Relaxed structures: Zn0.3125Cd0.125Mg0.5625S0.4375Se0.5625/CdS0.75Se0.125Te0.125 on InP(001)

Each layer is strained to the substrate's lattice, and an alloy is one quasirandom cell.

Bulk Zn0.3125Cd0.125Mg0.5625S0.4375Se0.5625, strained in its (001) plane (2 Cd, 9 Mg, 7 S, 9 Se and 5 Zn atoms), relaxed in r2SCAN+rVV10:
32
Lattice="8.3226 0 0 0 8.3226 0 0 0 11.0798" pbc="T T T"
Cd 4.162 0.064 0.7
Mg 4.266 4.093 0.802
Zn 8.295 8.32 0.762
Mg 8.264 4.159 0.865
Se 6.315 0.012 2.206
Se 2.129 4.196 2.219
Se 1.985 8.293 2.179
S 6.229 4.139 2.27
Zn 6.245 2.111 3.543
Zn 6.179 6.203 3.488
Zn 2.152 6.265 3.549
Mg 2.079 2.071 3.634
S 4.255 2.014 4.818
S 8.231 2.085 4.807
Se 8.295 6.234 4.788
S 4.194 6.317 4.799
Zn 4.24 0.009 6.088
Mg 4.237 4.161 6.078
Mg 8.213 0.06 6.17
Mg 8.254 4.097 6.173
Se 2.151 0.027 7.459
S 6.142 0.074 7.478
Se 2.101 4.137 7.504
S 6.222 4.079 7.507
Cd 6.251 6.249 8.844
Mg 6.179 2.075 8.937
Mg 2.079 6.25 8.937
Mg 2.143 2.079 9.013
Se 8.296 2.036 10.439
S 4.188 2.17 10.359
Se 4.144 6.159 10.397
Se 0.016 6.279 10.464

Bulk CdS0.75Se0.125Te0.125, strained in its (001) plane (16 Cd, 12 S, 2 Se and 2 Te atoms), relaxed in r2SCAN+rVV10:
32
Lattice="8.3226 0 0 0 8.3226 0 0 0 12.2074" pbc="T T T"
Cd 0.123 4.159 0.56
Cd 4.018 4.166 0.603
Cd 0.005 0.007 0.732
Cd 4.151 8.322 0.776
S 2.053 0.02 2.226
S 6.265 0.034 2.219
S 2.047 4.133 2.216
Te 6.256 4.14 2.232
Cd 1.948 6.235 3.642
Cd 2.018 2.075 3.738
Cd 6.4 6.397 3.817
Cd 6.295 1.939 3.919
S 0.048 2.046 5.372
Se 4.107 2.04 5.368
S 0.064 6.277 5.372
Te 4.122 6.27 5.365
Cd 0.056 4.162 6.801
Cd 0.018 0 6.898
Cd 4.108 4.07 7.031
Cd 4.163 0.077 7.119
S 2.029 0.013 8.453
S 6.304 0.015 8.461
S 2.019 4.149 8.459
Se 6.304 4.149 8.461
Cd 2.066 2.066 9.917
Cd 2.075 6.257 9.891
Cd 6.251 2.027 10.019
Cd 6.243 6.299 9.993
S 0.035 2.032 11.417
S 4.123 2.034 11.417
S 0.035 6.292 11.412
S 4.123 6.292 11.412

A superlattice of the two layers (27 Cd, 12 Mg, 28 S, 16 Se, 4 Te and 9 Zn atoms), relaxed in r2SCAN:
96
Lattice="8.3226 0 0 0 8.3226 0 0 0 34.9412" pbc="T T T"
Mg 8.259 4.176 0.741
Zn 0.021 8.304 0.705
Cd 4.122 0.083 0.846
Mg 4.234 4.046 0.947
Se 6.37 0.02 2.202
Se 2.049 4.19 2.24
S 6.283 4.141 2.26
Se 1.93 8.291 2.256
Zn 6.279 2.116 3.544
Zn 6.211 6.209 3.488
Zn 2.119 6.247 3.586
Mg 2.051 2.077 3.671
S 4.26 2.029 4.798
Se 8.284 6.227 4.845
S 4.2 6.312 4.785
S 8.228 2.093 4.856
Zn 4.245 0.016 6.073
Mg 4.239 4.167 6.078
Mg 8.235 0.066 6.189
Mg 8.242 4.092 6.213
Se 2.169 0.036 7.466
S 6.146 0.073 7.465
Se 2.108 4.132 7.514
S 6.206 4.077 7.515
Cd 6.245 6.254 8.838
Mg 6.163 2.064 8.912
Mg 2.08 6.255 8.924
Mg 2.148 2.076 9.03
Se 8.279 2.037 10.409
S 4.198 2.165 10.351
Se 4.141 6.15 10.39
Se 0.014 6.279 10.445
Zn 8.287 0.003 11.813
Cd 4.202 0.056 11.762
Mg 4.248 4.08 11.868
Mg 8.238 4.153 11.91
Se 2.101 4.177 13.25
Se 1.997 8.296 13.193
Se 6.327 0.005 13.305
S 6.222 4.129 13.334
Zn 2.153 6.265 14.54
Zn 6.247 2.121 14.639
Zn 6.171 6.173 14.568
Mg 2.086 2.048 14.654
S 8.271 2.05 15.846
Se 0.014 6.256 15.818
S 4.148 6.276 15.823
S 4.223 2.038 15.876
Cd 0.114 4.102 17.299
Cd 4.046 4.172 17.274
Cd 8.285 0.044 17.406
Cd 4.198 8.307 17.423
S 2.064 0.027 18.851
S 6.26 0.037 18.931
S 2.076 4.119 18.895
Te 6.246 4.146 18.954
Cd 1.952 6.249 20.296
Cd 2.034 2.055 20.417
Cd 6.406 6.404 20.529
Cd 6.288 1.942 20.631
Te 4.109 6.277 22.045
S 0.061 2.045 22.057
Se 4.101 2.039 22.072
S 0.085 6.281 22.058
Cd 0.062 4.164 23.496
Cd 0.026 0.002 23.595
Cd 4.107 4.083 23.719
Cd 4.162 0.071 23.812
S 2.035 0.014 25.154
S 6.303 0.015 25.154
S 2.025 4.155 25.156
Se 6.302 4.155 25.153
Cd 2.08 2.071 26.615
Cd 2.085 6.259 26.598
Cd 6.241 2.028 26.715
Cd 6.235 6.303 26.696
S 0.038 2.03 28.096
S 4.123 2.042 28.137
S 0.036 6.303 28.1
S 4.122 6.292 28.137
Cd 0.13 4.159 29.436
Cd 0.019 0.015 29.633
Cd 4.018 4.168 29.554
Cd 4.13 0.006 29.709
S 6.275 0.046 31.114
S 2.017 4.141 31.131
Te 6.293 4.142 31.135
S 2.033 0.029 31.175
Cd 1.893 6.234 32.59
Cd 1.957 2.098 32.681
Cd 6.436 6.417 32.706
Cd 6.349 1.933 32.821
Se 4.125 2.156 34.204
Te 4.14 6.176 34.197
S 0.03 2.01 34.392
S 0.027 6.313 34.366
